Relaxed point defects in In7YO12 (R-3)

Each is one defect in a periodic cell, named by the atoms that it adds and removes. Nearby atoms may have rearranged, and its site needn't be the most stable one. Unless it was free, the lattice is the bulk crystal's, which may come from another functional.

O in place of one Y atom (In42O73Y5, charge -3), loosely relaxed in r2SCAN:
120
Lattice="8.317 4.8018 0 8.317 -4.8018 0 2.7723 -1.6006 -19.4819" pbc="T T T"
Y 11.095 -3.191 -19.173
Y 8.322 1.599 -19.079
O 12.931 1.173 -18.487
O 12.227 -4.806 -18.199
O 9.134 -3.367 -18.195
O 14.621 -3.289 -18.205
O 17.537 -1.4 -18.18
O 9.422 -0.063 -18.158
O 11.863 -1.42 -18.144
O 6.457 -1.265 -18.076
O 15.107 -0.159 -18.132
O 11.542 1.517 -18.047
In 13.809 -1.511 -17.365
In 8.296 -1.642 -17.327
In 2.767 -1.447 -17.233
In 16.61 -0.023 -16.678
In 5.596 0.072 -16.683
In 10.996 -0.022 -16.615
O 10.21 -4.952 -15.674
O 7.512 -3.046 -15.708
O 13.026 -3.013 -15.733
O 9.943 -1.614 -15.695
O 15.504 -1.588 -15.677
O 4.411 -1.509 -15.699
O 7.495 -0.151 -15.662
O 12.959 -0.172 -15.71
O 10.256 1.788 -15.662
In 5.522 -3.18 -15.009
In 11.091 -3.192 -14.892
In 8.305 1.62 -14.875
In 2.769 -1.599 -14.175
In 8.298 -1.596 -14.203
In 13.855 -1.585 -14.228
O 14.672 0.194 -13.351
O 11.893 -4.618 -13.309
O 9.437 -3.175 -13.298
O 6.348 -1.777 -13.341
O 11.921 -1.784 -13.311
O 9.126 0.173 -13.292
O 6.654 1.632 -13.29
O 12.214 1.603 -13.336
O 9.15 3.024 -13.281
In 8.305 -4.792 -12.517
In 5.545 0.005 -12.515
In 11.09 0.001 -12.508
In 5.545 -3.199 -11.832
In 11.086 -3.199 -11.781
In 8.316 1.602 -11.774
O 9.966 -4.801 -10.932
O 7.49 -3.381 -10.941
O 13.039 -3.389 -10.93
O 4.727 -1.424 -10.949
O 10.277 -1.419 -10.93
O 15.815 -1.414 -10.94
O 7.194 -0.007 -10.937
O 12.742 0.006 -10.946
O 10.274 1.419 -10.928
In 2.78 -1.602 -10.093
In 8.322 -1.606 -10.092
In 13.864 -1.601 -10.107
In 8.326 -4.806 -9.391
In 5.553 -0.007 -9.39
In 11.099 0.001 -9.386
O 9.146 -3.023 -8.558
O 6.684 -1.605 -8.553
O 12.224 -1.609 -8.567
O 3.601 -0.186 -8.555
O 14.691 -0.185 -8.563
O 6.382 1.778 -8.574
O 11.925 1.782 -8.559
O 9.451 3.193 -8.555
O 9.146 -0.188 -8.549
In 5.563 -3.208 -7.7
In 11.101 -3.208 -7.697
In 8.327 1.592 -7.691
In 2.788 -1.61 -6.964
In 8.333 -1.606 -6.955
In 13.875 -1.612 -6.989
O 10.262 -4.624 -6.193
O 7.205 -3.23 -6.179
O 12.75 -3.217 -6.188
O 4.759 -1.774 -6.189
O 10.306 -1.789 -6.181
O 7.495 0.184 -6.177
O 13.059 0.173 -6.198
O 9.986 1.568 -6.191
O 7.509 3.003 -6.182
In 5.548 0.007 -5.28
In 11.133 -0.009 -5.295
In 16.639 -0.035 -5.29
In 5.563 -3.179 -4.575
In 11.075 -3.236 -4.569
In 8.375 1.57 -4.558
O 9.088 -3.353 -3.823
O 11.976 -1.468 -3.793
O 6.436 -1.399 -3.808
O 9.457 -0.111 -3.849
O 3.904 -0.01 -3.799
O 14.963 -0.03 -3.787
O 6.394 1.449 -3.775
O 11.947 1.419 -3.817
O 9.158 3.363 -3.817
In 8.333 -1.613 -2.813
In 13.891 -1.617 -2.793
In 11.109 3.188 -2.731
In 11.124 -0.171 -2.22
In 5.67 0.061 -2.19
In 16.531 0.05 -2.206
O 10.367 1.584 -1.569
O 1.78 -0.198 -1.489
O 4.485 -1.413 -1.425
O 7.396 -2.994 -1.322
O 10.001 -1.739 -1.322
O 13.043 -0.204 -1.32
O 7.608 -0.107 -1.329
O 4.767 1.762 -1.297
O 7.205 3.222 -1.299
Y 13.598 1.737 -0.358
Y 2.808 1.247 -0.338
Y 8.66 1.774 -0.344

O in place of one Y atom (In42O73Y5, charge -2, atomic moments summing to 0.9 μB), loosely relaxed in r2SCAN:
120
Lattice="8.317 4.8018 0 8.317 -4.8018 0 2.7723 -1.6006 -19.4819" pbc="T T T"
Y 11.121 -3.217 -19.163
Y 8.291 1.63 -19.107
O 12.226 -4.868 -18.211
O 9.13 -3.343 -18.214
O 14.605 -3.343 -18.226
O 11.936 -1.363 -18.212
O 17.551 -1.4 -18.198
O 9.546 0.042 -18.177
O 6.509 -1.262 -18.105
O 15.078 -0.163 -18.111
O 11.951 1.488 -18.098
O 13.379 1.595 -18.019
In 8.362 -1.592 -17.339
In 13.847 -1.593 -17.334
In 2.754 -1.501 -17.238
In 5.595 0.031 -16.685
In 16.623 -0.007 -16.678
In 11.062 -0.042 -16.613
O 13.038 -3.034 -15.751
O 10.225 -4.963 -15.696
O 7.529 -3.028 -15.734
O 9.976 -1.621 -15.736
O 15.529 -1.608 -15.701
O 4.411 -1.522 -15.71
O 7.533 -0.153 -15.711
O 12.996 -0.199 -15.723
O 10.303 1.776 -15.735
In 5.545 -3.187 -15.034
In 11.101 -3.208 -14.891
In 8.339 1.611 -14.895
In 2.791 -1.602 -14.178
In 8.31 -1.602 -14.217
In 13.875 -1.596 -14.22
O 6.359 -1.775 -13.361
O 14.692 0.189 -13.369
O 12.223 1.59 -13.36
O 11.903 -4.619 -13.319
O 9.448 -3.182 -13.321
O 11.93 -1.789 -13.327
O 9.147 0.172 -13.329
O 6.672 1.613 -13.318
O 9.164 3.013 -13.313
In 8.319 -4.8 -12.523
In 5.552 0.001 -12.514
In 11.101 -0.004 -12.509
In 5.553 -3.201 -11.85
In 11.091 -3.199 -11.785
In 8.322 1.596 -11.789
O 7.497 -3.384 -10.955
O 4.728 -1.428 -10.96
O 15.817 -1.42 -10.954
O 12.747 0.006 -10.956
O 9.968 -4.804 -10.943
O 13.044 -3.388 -10.937
O 10.275 -1.42 -10.941
O 7.198 -0.006 -10.945
O 10.275 1.417 -10.94
In 2.781 -1.604 -10.097
In 8.318 -1.608 -10.097
In 13.864 -1.599 -10.108
In 5.547 -0.005 -9.395
In 11.092 0.002 -9.391
In 16.638 -0.004 -9.398
O 9.137 -3.021 -8.56
O 6.673 -1.604 -8.555
O 12.215 -1.605 -8.566
O 3.593 -0.183 -8.555
O 9.137 -0.186 -8.552
O 14.685 -0.183 -8.56
O 6.37 1.781 -8.57
O 11.915 1.783 -8.557
O 9.443 3.192 -8.56
In 11.089 -3.202 -7.697
In 8.316 1.594 -7.698
In 13.867 1.596 -7.697
In 8.317 -1.604 -6.965
In 13.862 -1.602 -6.989
In 11.088 3.198 -6.97
O 10.247 -4.618 -6.187
O 7.19 -3.22 -6.165
O 12.735 -3.205 -6.179
O 4.738 -1.773 -6.177
O 10.283 -1.778 -6.165
O 7.479 0.186 -6.172
O 13.039 0.18 -6.18
O 9.969 1.576 -6.181
O 7.499 3.015 -6.177
In 5.525 0.01 -5.282
In 11.108 0.004 -5.275
In 16.628 -0.025 -5.278
In 5.536 -3.175 -4.574
In 11.062 -3.222 -4.577
In 8.345 1.584 -4.582
O 9.084 -3.36 -3.792
O 6.408 -1.391 -3.789
O 11.941 -1.449 -3.775
O 9.439 -0.065 -3.792
O 3.87 0.003 -3.78
O 14.948 -0.015 -3.771
O 11.922 1.432 -3.772
O 6.372 1.459 -3.771
O 9.132 3.357 -3.783
In 8.317 -1.61 -2.819
In 13.863 -1.601 -2.808
In 11.072 3.195 -2.709
In 11.103 -0.15 -2.192
In 5.644 0.072 -2.211
In 16.499 0.07 -2.19
O 4.424 -1.335 -1.378
O 1.7 -0.283 -1.384
O 10.418 1.608 -1.407
O 7.369 -2.966 -1.311
O 9.988 -1.745 -1.318
O 13.034 -0.182 -1.31
O 7.582 -0.097 -1.314
O 4.764 1.78 -1.299
O 7.178 3.226 -1.292
Y 5.236 -3.014 -0.368
Y 2.808 1.217 -0.374
Y 8.554 1.725 -0.435

O in place of one In atom (In41O73Y6, charge +1, atomic moments summing to 1.7 μB), loosely relaxed in r2SCAN:
120
Lattice="8.317 4.8018 0 8.317 -4.8018 0 2.7723 -1.6006 -19.4819" pbc="T T T"
Y 5.678 -3.239 -19.093
Y 11.13 -3.15 -18.981
Y 8.197 1.548 -19.003
O 12.117 -5.285 -18.339
O 14.366 -3.444 -18.287
O 9.099 -3.346 -18.286
O 6.441 -1.349 -18.299
O 11.968 -1.167 -18.268
O 15.109 -0.157 -18.276
O 11.848 2.019 -18.305
O 17.163 -1.326 -18.218
O 9.527 -0.011 -18.238
O 3.076 -1.575 -17.882
In 8.349 -1.597 -17.338
In 13.853 -1.595 -17.312
In 8.381 -4.788 -16.581
In 5.56 -0.051 -16.609
In 11.034 0.037 -16.578
O 12.975 -3.032 -15.883
O 13.041 -0.107 -15.876
O 7.485 -3.007 -15.837
O 9.969 -1.619 -15.811
O 15.481 -1.605 -15.804
O 7.533 -0.148 -15.843
O 10.202 1.721 -15.758
O 10.257 -4.869 -15.741
O 4.539 -1.593 -15.737
In 5.562 -3.182 -14.88
In 11.083 -3.189 -14.859
In 8.311 1.615 -14.884
In 2.781 -1.592 -14.441
In 8.323 -1.59 -14.224
In 13.859 -1.585 -14.229
O 11.895 -4.631 -13.364
O 11.921 -1.745 -13.388
O 14.699 0.176 -13.388
O 6.64 1.593 -13.395
O 12.212 1.626 -13.384
O 9.153 3.025 -13.376
O 9.428 -3.161 -13.321
O 6.409 -1.781 -13.329
O 9.119 0.17 -13.348
In 8.341 -4.81 -12.511
In 5.524 -0.013 -12.515
In 11.086 0.038 -12.518
In 11.092 -3.2 -11.792
In 8.314 1.607 -11.803
In 13.861 1.599 -11.802
O 15.809 -1.422 -10.953
O 12.736 0 -10.951
O 9.962 -4.796 -10.93
O 7.491 -3.394 -10.936
O 13.041 -3.379 -10.943
O 4.729 -1.423 -10.94
O 10.277 -1.414 -10.95
O 7.189 0.008 -10.943
O 10.262 1.419 -10.933
In 2.773 -1.601 -10.104
In 8.317 -1.604 -10.109
In 13.861 -1.6 -10.091
In 5.55 -0.001 -9.391
In 11.087 -0.003 -9.391
In 16.634 -0.001 -9.388
O 9.139 -3.021 -8.523
O 6.672 -1.604 -8.517
O 12.215 -1.599 -8.515
O 3.601 -0.186 -8.512
O 9.137 -0.185 -8.515
O 14.687 -0.185 -8.511
O 6.365 1.78 -8.518
O 11.909 1.777 -8.519
O 9.442 3.2 -8.517
In 11.091 -3.207 -7.685
In 8.319 1.597 -7.683
In 13.861 1.595 -7.683
In 8.319 -1.608 -6.979
In 13.863 -1.602 -6.972
In 11.09 3.193 -6.977
O 10.27 -4.634 -6.096
O 7.2 -3.208 -6.09
O 12.748 -3.205 -6.092
O 4.725 -1.784 -6.086
O 10.268 -1.785 -6.091
O 7.494 0.168 -6.094
O 13.039 0.171 -6.09
O 9.974 1.591 -6.086
O 7.494 3.018 -6.088
In 5.549 -0.007 -5.258
In 16.637 -0.007 -5.251
In 11.091 -0.013 -5.238
In 11.099 -3.21 -4.588
In 8.316 1.586 -4.584
In 13.867 1.596 -4.583
O 9.177 -3.397 -3.652
O 6.391 -1.459 -3.65
O 3.895 -0.002 -3.669
O 11.936 1.413 -3.652
O 9.117 3.347 -3.666
O 11.892 -1.453 -3.649
O 9.427 0.01 -3.644
O 14.975 0.027 -3.637
O 6.397 1.43 -3.636
In 8.349 -1.626 -2.792
In 13.853 -1.588 -2.798
In 11.081 3.179 -2.844
In 5.562 -0.028 -2.184
In 16.645 -0.021 -2.161
In 11.072 0.008 -2.135
O 1.924 -0.295 -1.269
O 7.684 -3.052 -1.165
O 4.407 -1.549 -1.25
O 9.932 -1.53 -1.205
O 7.443 -0.273 -1.196
O 12.954 -0.266 -1.234
O 4.834 1.729 -1.241
O 10.312 1.776 -1.213
O 7.118 3.35 -1.159
Y 11.121 -3.256 -0.587
Y 5.621 -3.227 -0.54
Y 8.238 1.595 -0.53

O in place of one In atom (In41O73Y6, charge -1), loosely relaxed in r2SCAN:
120
Lattice="8.317 4.8018 0 8.317 -4.8018 0 2.7723 -1.6006 -19.4819" pbc="T T T"
Y 5.596 -3.159 -19.057
Y 11.111 -3.228 -19.03
Y 8.282 1.615 -18.977
O 12.145 -5.259 -18.336
O 14.427 -3.408 -18.267
O 9.095 -3.322 -18.275
O 2.936 -1.554 -18.296
O 6.455 -1.32 -18.255
O 11.931 -1.324 -18.25
O 17.309 -1.328 -18.274
O 11.889 1.522 -18.254
O 9.477 -0.033 -18.212
O 14.962 -0.04 -18.224
In 8.351 -1.6 -17.285
In 13.835 -1.574 -17.31
In 16.72 -0.052 -16.673
In 5.53 -0.055 -16.619
In 11.068 0.13 -16.641
O 7.53 -3.048 -15.787
O 12.99 -3.041 -15.835
O 15.492 -1.631 -15.797
O 9.986 -1.546 -15.76
O 7.494 -0.167 -15.773
O 13.025 -0.163 -15.779
O 10.204 -4.842 -15.657
O 4.587 -1.589 -15.646
O 10.198 1.683 -15.626
In 5.592 -3.219 -14.877
In 11.075 -3.152 -14.861
In 8.292 1.598 -14.848
In 2.785 -1.578 -14.474
In 8.324 -1.591 -14.21
In 13.858 -1.599 -14.231
O 14.702 0.163 -13.352
O 11.899 -4.612 -13.335
O 9.433 -3.138 -13.268
O 6.424 -1.794 -13.278
O 11.926 -1.75 -13.338
O 9.095 0.157 -13.27
O 6.632 1.601 -13.344
O 12.227 1.625 -13.34
O 9.144 3.02 -13.325
In 8.353 -4.805 -12.516
In 5.518 -0.024 -12.513
In 11.086 0.05 -12.523
In 11.099 -3.192 -11.787
In 8.313 1.614 -11.783
In 13.862 1.598 -11.798
O 9.97 -4.785 -10.904
O 7.491 -3.395 -10.911
O 13.039 -3.381 -10.913
O 4.737 -1.422 -10.913
O 10.287 -1.41 -10.919
O 15.813 -1.417 -10.923
O 7.187 0.018 -10.909
O 12.744 0.008 -10.922
O 10.265 1.42 -10.905
In 2.776 -1.596 -10.108
In 8.321 -1.598 -10.114
In 13.862 -1.598 -10.091
In 8.319 -4.798 -9.384
In 5.551 0.002 -9.383
In 11.092 0.002 -9.388
O 9.138 -3.015 -8.523
O 6.673 -1.599 -8.518
O 12.216 -1.594 -8.515
O 3.6 -0.183 -8.513
O 9.142 -0.184 -8.515
O 14.689 -0.184 -8.509
O 6.363 1.785 -8.517
O 11.911 1.784 -8.522
O 9.442 3.204 -8.52
In 5.548 -3.201 -7.692
In 11.092 -3.202 -7.695
In 8.32 1.599 -7.693
In 2.774 -1.602 -6.982
In 8.319 -1.604 -6.983
In 13.867 -1.6 -6.974
O 10.267 -4.625 -6.124
O 7.201 -3.208 -6.116
O 12.745 -3.204 -6.122
O 4.729 -1.783 -6.117
O 10.273 -1.784 -6.117
O 7.496 0.179 -6.127
O 13.04 0.179 -6.123
O 9.973 1.594 -6.118
O 7.502 3.02 -6.114
In 5.549 0 -5.273
In 11.094 -0.008 -5.266
In 16.636 -0.004 -5.252
In 11.093 -3.206 -4.589
In 8.324 1.596 -4.586
In 13.864 1.598 -4.585
O 9.152 -3.385 -3.701
O 6.382 -1.435 -3.712
O 11.911 -1.441 -3.702
O 3.895 0.003 -3.714
O 9.43 -0.007 -3.704
O 14.971 0.007 -3.692
O 6.386 1.422 -3.699
O 11.919 1.424 -3.709
O 9.132 3.368 -3.704
In 8.329 -1.618 -2.811
In 13.864 -1.601 -2.8
In 11.089 3.199 -2.826
In 5.579 -0.023 -2.178
In 11.072 0.007 -2.163
In 16.629 -0.004 -2.132
O 7.576 -3.026 -1.256
O 9.943 -1.557 -1.26
O 4.395 -1.522 -1.285
O 12.954 -0.26 -1.255
O 1.919 -0.224 -1.304
O 4.845 1.742 -1.276
O 10.324 1.774 -1.272
O 7.476 -0.254 -1.239
O 7.138 3.287 -1.243
Y 11.166 -3.219 -0.531
Y 8.295 1.612 -0.431
Y 13.859 1.582 -0.436

O in place of one In atom (In41O73Y6, charge -3), loosely relaxed in r2SCAN:
120
Lattice="8.317 4.8018 0 8.317 -4.8018 0 2.7723 -1.6006 -19.4819" pbc="T T T"
Y 5.459 -2.985 -19.116
Y 11.053 -3.353 -18.986
Y 8.553 1.668 -18.997
O 11.466 1.95 -18.876
O 12.436 -4.736 -18.313
O 6.493 -1.302 -18.255
O 17.314 -1.239 -18.3
O 9.021 -3.304 -18.222
O 14.812 -3.281 -18.176
O 14.879 0.08 -18.214
O 11.927 -1.54 -18.134
O 9.527 -0.097 -18.14
O 12.176 1.106 -17.879
In 8.303 -1.595 -17.264
In 13.885 -1.574 -17.323
In 8.384 -4.833 -16.69
In 5.467 -0.033 -16.696
In 11.036 -0.048 -16.504
O 7.506 -3.07 -15.734
O 13.052 -3.041 -15.729
O 9.942 -1.642 -15.684
O 15.508 -1.575 -15.73
O 7.443 -0.206 -15.723
O 13.019 -0.222 -15.69
O 10.166 -4.875 -15.618
O 4.585 -1.553 -15.583
O 10.174 1.625 -15.644
In 11.104 -3.224 -14.864
In 8.263 1.578 -14.898
In 13.871 1.575 -14.914
In 11.076 3.175 -14.485
In 8.293 -1.633 -14.198
In 13.859 -1.618 -14.218
O 11.862 -4.667 -13.295
O 11.919 -1.786 -13.302
O 9.085 0.123 -13.271
O 14.68 0.146 -13.312
O 6.638 1.586 -13.311
O 12.194 1.605 -13.33
O 9.153 2.985 -13.312
O 9.423 -3.162 -13.239
O 6.407 -1.825 -13.249
In 5.507 -0.048 -12.544
In 11.067 0.013 -12.528
In 16.659 -0.029 -12.537
In 11.083 -3.214 -11.786
In 8.302 1.589 -11.805
In 13.849 1.575 -11.809
O 9.953 -4.803 -10.899
O 7.477 -3.409 -10.905
O 13.031 -3.395 -10.918
O 4.725 -1.446 -10.908
O 10.273 -1.43 -10.907
O 15.808 -1.438 -10.919
O 7.174 -0.001 -10.917
O 12.725 -0.006 -10.919
O 10.248 1.403 -10.907
In 8.305 -1.612 -10.118
In 13.853 -1.61 -10.099
In 11.081 3.19 -10.115
In 5.539 -0.004 -9.399
In 11.076 -0.005 -9.392
In 16.623 -0.003 -9.392
O 9.129 -3.019 -8.53
O 6.663 -1.6 -8.529
O 12.21 -1.596 -8.528
O 3.586 -0.179 -8.531
O 9.125 -0.179 -8.529
O 14.672 -0.182 -8.525
O 6.354 1.779 -8.525
O 11.896 1.778 -8.53
O 9.436 3.202 -8.528
In 11.083 -3.197 -7.688
In 8.31 1.604 -7.683
In 13.851 1.604 -7.69
In 2.763 -1.588 -6.977
In 8.311 -1.593 -6.979
In 13.859 -1.591 -6.968
O 12.724 -3.19 -6.15
O 10.252 -4.607 -6.143
O 7.183 -3.198 -6.147
O 4.724 -1.764 -6.147
O 10.27 -1.761 -6.144
O 7.492 0.192 -6.147
O 13.028 0.192 -6.14
O 9.96 1.609 -6.138
O 7.501 3.044 -6.139
In 5.543 0.019 -5.28
In 11.083 0.016 -5.269
In 8.308 -4.779 -5.243
In 5.55 -3.18 -4.568
In 11.074 -3.181 -4.564
In 8.313 1.629 -4.556
O 3.908 0.028 -3.776
O 6.352 1.453 -3.778
O 9.162 3.408 -3.753
O 9.117 -3.326 -3.746
O 6.375 -1.401 -3.75
O 11.918 -1.406 -3.736
O 9.428 0.013 -3.744
O 14.974 0.019 -3.739
O 11.905 1.472 -3.75
In 8.302 -1.582 -2.778
In 13.876 -1.585 -2.802
In 2.784 -1.536 -2.837
In 5.564 0.042 -2.167
In 11.088 0.055 -2.19
In 8.331 -4.792 -2.107
O 2.009 -0.018 -1.43
O 7.218 3.173 -1.411
O 7.482 -3.032 -1.312
O 4.373 -1.468 -1.319
O 9.928 -1.457 -1.289
O 7.451 -0.212 -1.29
O 12.986 -0.215 -1.304
O 4.872 1.8 -1.276
O 10.338 1.828 -1.312
Y 11.189 -3.014 -0.389
Y 13.746 1.639 -0.375
Y 8.405 1.514 -0.287

O in place of one In atom (In41O73Y6, charge -5), loosely relaxed in r2SCAN:
120
Lattice="8.317 4.8018 0 8.317 -4.8018 0 2.7723 -1.6006 -19.4819" pbc="T T T"
Y 13.835 1.604 -19.269
Y 11.135 -3.187 -19.128
Y 16.616 -3.146 -19.116
O 14.633 -3.313 -18.16
O 11.905 -1.379 -18.157
O 9.385 -0.081 -18.223
O 15.024 -0.031 -18.17
O 11.835 1.426 -18.173
O 12.19 -4.753 -18.097
O 17.515 -1.44 -18.138
O 9.343 -3.481 -17.97
O 6.129 -1.349 -17.993
In 8.17 -1.735 -17.66
In 13.837 -1.536 -17.356
In 2.812 -1.588 -17.333
In 11.007 -0.008 -16.709
In 16.643 -0.028 -16.67
In 5.513 0.062 -16.609
O 7.463 -3.03 -15.807
O 7.47 -0.136 -15.757
O 10.229 -5.021 -15.671
O 13.008 -2.987 -15.73
O 4.378 -1.559 -15.678
O 9.955 -1.582 -15.744
O 15.49 -1.579 -15.726
O 12.985 -0.164 -15.747
O 10.249 1.755 -15.734
In 5.521 -3.187 -14.975
In 11.037 -3.198 -14.958
In 8.295 1.607 -14.928
In 8.289 -1.586 -14.34
In 13.825 -1.582 -14.231
In 11.063 3.195 -14.204
O 9.396 -3.18 -13.369
O 6.353 -1.777 -13.373
O 14.656 0.191 -13.369
O 11.879 -4.611 -13.348
O 11.888 -1.778 -13.344
O 9.093 0.176 -13.349
O 6.628 1.618 -13.346
O 12.186 1.595 -13.347
O 9.113 3.015 -13.333
In 5.52 -0.005 -12.526
In 11.048 -0.002 -12.522
In 16.612 0.012 -12.526
In 11.056 -3.199 -11.822
In 8.287 1.598 -11.808
In 13.834 1.606 -11.826
O 9.941 -4.805 -10.974
O 7.471 -3.376 -10.983
O 13.011 -3.392 -10.975
O 4.684 -1.422 -10.981
O 10.236 -1.417 -10.983
O 15.78 -1.415 -10.991
O 7.162 -0.008 -10.972
O 12.706 0.001 -10.985
O 10.241 1.426 -10.956
In 8.29 -1.604 -10.097
In 13.826 -1.603 -10.127
In 11.061 3.202 -10.058
In 5.515 -0.014 -9.39
In 11.076 0.004 -9.385
In 16.59 0.008 -9.391
O 9.131 -3.018 -8.615
O 6.627 -1.626 -8.587
O 12.162 -1.648 -8.632
O 3.572 -0.196 -8.56
O 9.109 -0.183 -8.598
O 14.627 -0.166 -8.629
O 6.356 1.783 -8.639
O 11.892 1.786 -8.561
O 9.413 3.217 -8.588
In 11.052 -3.233 -7.682
In 8.299 1.616 -7.716
In 13.832 1.586 -7.579
In 8.267 -1.592 -6.959
In 13.839 -1.621 -7.023
In 11.08 3.183 -6.86
O 7.22 -3.24 -6.256
O 12.982 0.106 -6.278
O 7.47 0.23 -6.258
O 9.923 1.542 -6.252
O 7.47 3.042 -6.252
O 10.211 -4.626 -6.179
O 12.726 -3.229 -6.241
O 10.23 -1.83 -6.192
O 4.728 -1.765 -6.124
In 11.079 -0.106 -5.341
In 16.511 0.015 -5.248
In 5.591 0.065 -5.24
In 8.38 1.626 -4.562
In 11.098 -3.307 -4.529
In 5.346 -3.007 -4.184
O 6.635 -1.334 -3.988
O 11.696 1.27 -3.979
O 9.396 -0.045 -3.775
O 4.042 0.07 -3.781
O 8.962 3.451 -3.82
O 9.143 -3.365 -3.74
O 11.911 -1.507 -3.75
O 14.872 0.078 -3.716
O 6.44 1.488 -3.734
In 8.35 -1.604 -2.808
In 13.854 -1.616 -2.836
In 11.124 0.164 -2.267
In 8.416 -4.854 -2.22
O 4.922 -2.309 -2.241
In 5.38 -0.212 -2.133
O 10.021 -1.499 -1.285
O 7.434 -0.241 -1.307
O 4.804 1.759 -1.272
O 7.179 3.302 -1.251
O 7.663 -3.081 -1.232
O 12.976 -0.229 -1.244
O 1.841 -0.106 -1.092
O 10.272 1.612 -1.058
Y 8.253 1.583 -0.462
Y 11.122 -3.17 -0.394
Y 5.578 -3.098 -0.438
O 4.821 -0.924 -0.161

O in place of one In atom (In41O73Y6, charge +2, atomic moments summing to 0.8 μB), loosely relaxed in r2SCAN:
120
Lattice="8.317 4.8018 0 8.317 -4.8018 0 2.7723 -1.6006 -19.4819" pbc="T T T"
Y 5.645 -3.246 -19.106
Y 11.129 -3.135 -19.026
Y 8.184 1.56 -19.027
O 12.062 -5.297 -18.313
O 14.352 -3.449 -18.284
O 6.418 -1.365 -18.274
O 11.958 -1.148 -18.27
O 15.1 -0.171 -18.288
O 11.817 2.022 -18.261
O 9.113 -3.359 -18.246
O 17.223 -1.323 -18.204
O 9.511 0.011 -18.222
O 3.042 -1.573 -17.837
In 8.346 -1.59 -17.344
In 13.828 -1.598 -17.313
In 8.303 -4.77 -16.625
In 5.587 -0.041 -16.603
In 11.032 0.046 -16.586
O 12.977 -3.036 -15.879
O 13.04 -0.102 -15.861
O 7.474 -2.997 -15.829
O 9.978 -1.617 -15.801
O 15.482 -1.611 -15.814
O 7.55 -0.141 -15.833
O 4.541 -1.537 -15.66
O 10.243 1.729 -15.689
O 10.15 -4.875 -15.606
In 5.561 -3.179 -14.863
In 8.316 1.625 -14.872
In 11.128 -3.144 -14.84
In 2.808 -1.61 -14.337
In 8.322 -1.581 -14.226
In 13.881 -1.577 -14.217
O 11.905 -4.611 -13.361
O 9.438 -3.19 -13.365
O 11.943 -1.744 -13.368
O 14.71 0.186 -13.387
O 6.651 1.598 -13.393
O 12.231 1.612 -13.354
O 9.159 3.029 -13.359
O 6.42 -1.782 -13.316
O 9.132 0.172 -13.345
In 5.54 -0.009 -12.507
In 11.096 0.029 -12.497
In 16.655 -0.015 -12.491
In 5.559 -3.199 -11.775
In 11.11 -3.21 -11.766
In 8.322 1.6 -11.787
O 10.277 -1.425 -10.966
O 15.818 -1.425 -10.953
O 9.972 -4.8 -10.937
O 7.514 -3.395 -10.944
O 13.057 -3.384 -10.943
O 4.734 -1.418 -10.945
O 7.197 0.005 -10.946
O 12.747 0 -10.947
O 10.27 1.412 -10.932
In 2.782 -1.606 -10.1
In 8.323 -1.601 -10.101
In 13.869 -1.602 -10.091
In 8.326 -4.806 -9.376
In 5.553 -0.003 -9.382
In 11.095 -0.003 -9.381
O 9.145 -3.02 -8.537
O 6.676 -1.608 -8.534
O 12.217 -1.606 -8.533
O 3.601 -0.188 -8.526
O 9.144 -0.189 -8.528
O 14.69 -0.187 -8.525
O 6.368 1.78 -8.531
O 11.916 1.778 -8.533
O 9.447 3.193 -8.532
In 11.095 -3.211 -7.694
In 8.322 1.594 -7.695
In 13.867 1.594 -7.693
In 8.324 -1.61 -6.983
In 13.865 -1.605 -6.979
In 11.091 3.19 -6.983
O 10.271 -4.635 -6.116
O 7.203 -3.21 -6.109
O 12.751 -3.21 -6.11
O 4.729 -1.787 -6.106
O 10.273 -1.788 -6.109
O 7.492 0.167 -6.116
O 13.039 0.169 -6.112
O 9.973 1.588 -6.107
O 7.497 3.014 -6.108
In 5.548 -0.01 -5.278
In 11.092 -0.013 -5.26
In 16.638 -0.01 -5.27
In 11.098 -3.211 -4.6
In 8.316 1.584 -4.599
In 13.863 1.592 -4.597
O 9.172 -3.4 -3.668
O 6.38 -1.461 -3.659
O 11.895 -1.454 -3.667
O 3.887 -0.005 -3.678
O 9.421 0.003 -3.662
O 14.97 0.022 -3.656
O 11.928 1.413 -3.669
O 9.113 3.347 -3.682
O 6.395 1.426 -3.646
In 11.073 3.178 -2.854
In 8.342 -1.63 -2.817
In 13.852 -1.591 -2.818
In 5.551 -0.027 -2.198
In 11.07 0.002 -2.153
In 16.636 -0.02 -2.174
O 1.905 -0.303 -1.263
O 7.672 -3.052 -1.175
O 4.398 -1.538 -1.234
O 9.933 -1.54 -1.219
O 7.433 -0.271 -1.195
O 12.953 -0.257 -1.237
O 4.822 1.73 -1.237
O 10.305 1.766 -1.221
O 7.111 3.35 -1.169
Y 11.11 -3.268 -0.58
Y 5.614 -3.22 -0.546
Y 8.23 1.605 -0.539
